Relaxed surfaces of AlAg3O4 (P-43n)

Miller indices refer to the conventional cell with roughly a = 5.8 Å. A slab's termination, or an adsorbate's site, needn't be the most stable one. Unless it was free, the lattice is the bulk crystal's, which may come from another functional.

A (100) slab (12 Ag, 4 Al and 16 O atoms, net moment 3.3 μB), relaxed in r2SCAN with the first 11 atoms held:
32
Lattice="5.9002 0 0 0 5.9002 0 0 0 25.7546" pbc="T T F"
Ag 1.475 0 11.625
Ag 4.425 0 11.625
Al 2.95 2.95 11.625
O 1.921 1.921 12.654
O 3.979 3.979 12.654
Ag 0 2.95 13.1
O 4.871 1.029 13.546
O 1.029 4.871 13.546
Al 0 0 14.575
Ag 2.95 1.475 14.575
Ag 2.95 4.425 14.575
Ag 5.892 2.95 7.521
O 4.904 1.14 7.709
O 0.979 4.76 7.71
Al 5.891 0 8.63
Ag 2.991 1.361 8.622
Ag 2.891 4.534 8.625
O 1.11 0.986 9.663
O 4.773 4.915 9.664
Ag 5.893 2.949 10.299
O 4.03 1.928 10.658
O 1.856 3.965 10.666
O 4.968 4.706 15.519
O 1.018 1.017 15.643
O 4.138 1.473 16.382
Ag 0.01 2.408 16.827
Ag 4.232 5.481 17.274
O 1.79 3.228 17.358
Ag 1.433 5.4 17.43
Al 3.216 2.31 17.776
O 4.53 3.507 18.037
O 3.059 0.735 18.571

A (210) slab (24 Ag, 8 Al and 32 O atoms, net moment 10.1 μB), relaxed in r2SCAN with the first 27 atoms held:
64
Lattice="5.9002 0 0 0 13.1932 0 0 0 25.4765" pbc="T T F"
O 4.871 11.936 10.759
Ag 0 2.639 10.959
O 1.921 13.132 11.158
Al 2.95 1.319 11.618
Ag 2.95 4.618 11.618
O 1.029 5.738 11.557
Ag 1.475 7.916 11.618
Ag 4.425 7.916 11.618
Ag 2.95 11.214 11.618
O 1.029 10.094 11.68
O 1.921 2.7 12.079
Ag 0 0 12.278
O 4.871 3.896 12.477
Al 0 5.277 12.938
O 3.979 9.696 12.876
O 3.979 0.859 12.999
O 4.871 6.658 13.398
Ag 0 10.555 13.597
O 1.921 7.854 13.797
O 1.029 0.46 14.195
Ag 1.475 2.639 14.257
Ag 4.425 2.639 14.257
O 1.029 4.817 14.319
Ag 2.95 5.937 14.257
Al 2.95 9.235 14.257
Ag 2.95 12.534 14.257
O 1.921 10.616 14.717
O 3.183 1.425 7.796
O 3.775 7.205 7.838
Ag 2.121 3.186 8.228
O 4 3.933 8.378
O 0.341 2.045 8.602
Al 4.497 2.26 8.63
O 1.544 5.114 8.603
Ag 5.571 7.693 8.579
Ag 0.762 13.131 8.774
O 1 11.03 8.912
Al 2.672 6.46 8.975
Ag 3.603 12.752 9.027
Ag 2.819 9.943 9.064
O 1.598 7.847 9.443
Ag 5.554 5.21 9.538
O 4.725 9.282 9.876
O 4.027 1.808 10.312
Al 0.001 10.564 10.272
O 3.77 6.142 10.401
Ag 5.857 7.856 15.003
O 4.909 11.788 15.043
O 3.95 4.473 15.522
Al 0.027 13.144 15.605
O 3.872 8.747 15.708
O 4.767 1.217 16.059
O 1.744 2.63 16.428
Ag 5.826 5.258 16.376
Ag 2.733 7.25 16.713
Ag 2.888 0.458 16.827
O 0.867 8.47 16.799
Ag 3.797 10.814 16.756
Al 2.843 3.988 16.894
Ag 0.978 10.513 16.901
O 1.029 12.609 16.95
Ag 5.718 2.797 17.287
O 1.863 5.423 17.261
O 3.966 3.338 18.062

A (310) slab (36 Ag, 12 Al and 48 O atoms, net moment 11.9 μB), relaxed in r2SCAN with the first 40 atoms held:
96
Lattice="5.9002 0 0 0 18.658 0 0 0 27.5478" pbc="T T F"
Al 2.95 0 11.583
Al 0 9.329 11.583
Ag 2.95 3.265 12.049
Ag 0 17.259 12.049
O 1.029 4.383 12.146
O 3.979 13.712 12.146
O 1.921 1.302 12.234
O 4.871 10.631 12.234
Ag 1.475 6.53 12.515
Ag 4.425 6.53 12.515
O 4.871 2.43 12.797
O 1.921 11.759 12.797
O 1.029 8.678 12.885
O 3.979 18.007 12.885
Ag 2.95 9.795 12.982
Ag 0 14.46 12.982
Al 0 3.732 13.448
Al 2.95 13.061 13.448
Ag 0 11.661 13.915
Ag 2.95 16.326 13.915
O 3.979 8.114 14.012
O 1.029 17.443 14.012
O 4.871 5.034 14.099
O 1.921 14.363 14.099
Ag 1.475 0.933 14.381
Ag 4.425 0.933 14.381
O 1.921 6.161 14.663
O 4.871 15.49 14.663
O 1.029 3.081 14.75
Ag 2.95 4.198 14.848
Ag 0 8.863 14.848
O 3.979 12.41 14.75
Al 2.95 7.463 15.314
Al 0 16.792 15.314
Ag 0 6.064 15.781
Ag 2.95 10.728 15.781
O 3.979 2.517 15.878
O 1.029 11.846 15.878
O 1.921 8.765 15.965
O 4.871 18.094 15.965
O 3.452 0.494 7.847
Ag 2.321 2.179 8.553
Ag 3.976 17.206 8.643
O 3.847 6.258 8.668
O 0.551 0.963 8.83
Al 4.717 1.244 8.823
O 4.221 2.934 8.766
O 1.612 15.386 8.938
Ag 1.052 17.487 8.919
O 1.69 4.03 9.216
O 5.854 12.768 9.305
Ag 5.63 6.645 9.479
Al 0.243 14.494 9.601
Al 2.744 5.393 9.713
O 4.737 15.524 9.735
Ag 5.659 4.025 10.117
O 1.661 6.709 10.335
Ag 2.861 8.865 10.29
O 4.126 0.646 10.431
O 1.091 10.08 10.402
Ag 4.082 11.898 10.478
Ag 2.964 14.805 10.538
Ag 1.13 12.072 10.842
O 4.798 8.105 10.939
O 3.848 4.905 11.084
O 1.916 17.356 11.055
O 1.133 14.086 11.194
Ag 0.079 1.212 11.284
Ag 1.426 14.007 16.23
Ag 4.365 13.977 16.277
O 4.912 9.888 16.46
O 1.118 16.137 16.529
O 1.846 0.611 16.561
Ag 2.944 17.297 16.618
O 3.91 6.771 16.651
Ag 5.864 3.176 16.801
Al 2.914 1.919 17.221
Al 0.026 11.156 17.207
Ag 2.76 5.164 17.458
Ag 5.854 0.612 17.709
O 1.892 3.272 17.73
O 0.901 6.385 17.67
O 3.958 15.649 17.679
O 4.765 12.346 17.837
Ag 3.834 8.654 18.01
Ag 1.002 8.38 18.107
O 1.739 13.728 18.367
O 3.924 1.175 18.464
O 1.03 10.443 18.465
Ag 2.889 11.486 18.482
Ag 5.848 16.394 18.635
Al 2.842 15.018 18.994
Ag 5.719 13.812 19.24
Ag 2.912 18.179 19.237
O 1.888 16.395 19.556
O 3.963 14.232 20.075
